Relaxed surfaces of AlNbTe (P4/nmm)

Miller indices refer to the conventional cell with roughly a = 3.8 Å, c = 8.6 Å. A slab's termination, or an adsorbate's site, needn't be the most stable one. Unless it was free, the lattice is the bulk crystal's, which may come from another functional.

A (001) slab (2 Al, 2 Nb and 2 Te atoms), relaxed in r2SCAN:
6
Lattice="3.7596 0 0 0 3.7596 0 0 0 21.0907" pbc="T T F"
Te 2.82 2.82 7.278
Nb 0.94 0.94 8.425
Al 2.82 0.94 10.545
Al 0.94 2.82 10.545
Nb 2.82 2.82 12.666
Te 0.94 0.94 13.813

A (001) slab with Cl added as an adsorbate (8 Al, 1 Cl, 8 Nb and 8 Te atoms), relaxed in r2SCAN with the first 16 atoms held:
25
Lattice="7.5192 0 0 0 7.5192 0 0 0 21.0907" pbc="T T F"
Te 2.82 2.82 6.028
Te 6.579 2.82 6.028
Te 2.82 6.579 6.028
Te 6.579 6.579 6.028
Nb 0.94 0.94 7.175
Nb 4.7 0.94 7.175
Nb 0.94 4.7 7.175
Nb 4.7 4.7 7.175
Al 2.82 0.94 9.295
Al 6.579 0.94 9.295
Al 0.94 2.82 9.295
Al 4.7 2.82 9.295
Al 2.82 4.7 9.295
Al 6.579 4.7 9.295
Al 0.94 6.579 9.295
Al 4.7 6.579 9.295
Nb 2.82 2.82 11.435
Nb 2.82 6.579 11.353
Nb 6.579 6.579 11.435
Nb 6.579 2.82 11.508
Te 0.989 0.891 12.529
Te 4.651 0.891 12.529
Te 0.989 4.748 12.529
Te 4.651 4.748 12.529
Cl 6.579 2.82 14.149
